Relaxed crystal structures

Zn3MnTe4 (P-43m), relaxed in r2SCAN+rVV10:
{"group": "P-43m", "cell": {"a": 6.137}, "sites": [["Zn", "3c", 0, 0.5, 0.5], ["Mn", "1a", 0, 0, 0], ["Te", "4e", 0.2542, 0.2542, 0.2542]]}

K2MnTe2 (Ibam), relaxed in r2SCAN+rVV10:
{"group": "Ibam", "cell": {"a": 7.399, "b": 14.1, "c": 6.797}, "sites": [["Mn", "4a", 0, 0, 0.25], ["Te", "8j", 0.2009, 0.109, 0], ["K", "8j", 0.1757, 0.357, 0]]}

KMnTe2 (I-4m2), relaxed in r2SCAN+rVV10:
{"group": "I-4m2", "cell": {"a": 4.23, "c": 14.622}, "sites": [["K", "2a", 0, 0, 0], ["Mn", "2c", 0, 0.5, 0.25], ["Te", "4e", 0, 0, 0.3591]]}

KLiMnTe2 (I-4m2), relaxed in r2SCAN+rVV10:
{"group": "I-4m2", "cell": {"a": 4.43, "c": 14.727}, "sites": [["K", "2a", 0, 0, 0], ["Mn", "2c", 0, 0.5, 0.25], ["Li", "2d", 0, 0.5, 0.75], ["Te", "4e", 0, 0, 0.3597]]}

CsMnFeTe3 (C2221), relaxed in r2SCAN+rVV10:
{"group": "C222_1", "cell": {"a": 10.642, "b": 12.618, "c": 6.099}, "sites": [["Cs", "4b", 0, 0.6603, 0.25], ["Mn", "4a", 0.1464, 0, 0], ["Fe", "4a", 0.8567, 0, 0], ["Te", "4b", 0, 0.1249, 0.25], ["Te", "8c", 0.2772, 0.8805, 0.2626]]}

Mn2Zn4As2Te3 (I-4m2), relaxed in r2SCAN+rVV10:
{"group": "I-4m2", "cell": {"a": 4.209, "c": 30.144}, "sites": [["Mn", "2a", 0, 0, 0], ["Mn", "2b", 0, 0, 0.5], ["Zn", "4e", 0, 0, 0.0956], ["Zn", "4e", 0, 0, 0.3016], ["As", "4f", 0, 0.5, 0.0481], ["Te", "4f", 0, 0.5, 0.8531], ["Te", "2c", 0, 0.5, 0.25]]}

Mn2Be4As2Te3 (I-4m2), relaxed in r2SCAN+rVV10:
{"group": "I-4m2", "cell": {"a": 3.983, "c": 28.052}, "sites": [["Mn", "2a", 0, 0, 0], ["Mn", "2b", 0, 0, 0.5], ["Be", "4e", 0, 0, 0.0997], ["Be", "4e", 0, 0, 0.3002], ["As", "4f", 0, 0.5, 0.0554], ["Te", "4f", 0, 0.5, 0.8505], ["Te", "2c", 0, 0.5, 0.25]]}

BaMn2As2 (I4/mmm), relaxed in r2SCAN+rVV10:
{"group": "I4/mmm", "cell": {"a": 4.138, "c": 13.383}, "sites": [["Ba", "2a", 0, 0, 0], ["Mn", "4d", 0, 0.5, 0.25], ["As", "4e", 0, 0, 0.3601]]}

Mg4Mn2As2Te3 (R-3m), relaxed in r2SCAN+rVV10:
{"group": "R-3m", "cell": {"a": 4.152, "c": 50.65}, "sites": [["Mn", "6c", 0, 0, 0.6837], ["As", "6c", 0, 0, 0.3671], ["Mg", "6c", 0, 0, 0.0645], ["Mg", "6c", 0, 0, 0.1328], ["Te", "6c", 0, 0, 0.7655], ["Te", "3b", 0, 0, 0.5]]}

MnFeAsTe (Pmm2), relaxed in r2SCAN+rVV10:
{"group": "Pmm2", "cell": {"a": 3.991, "b": 4.097, "c": 5.77}, "sites": [["Mn", "1a", 0, 0, 0.495], ["Fe", "1d", 0.5, 0.5, 0.481], ["As", "1b", 0, 0.5, 0.7264], ["Te", "1c", 0.5, 0, 0.1926]]}
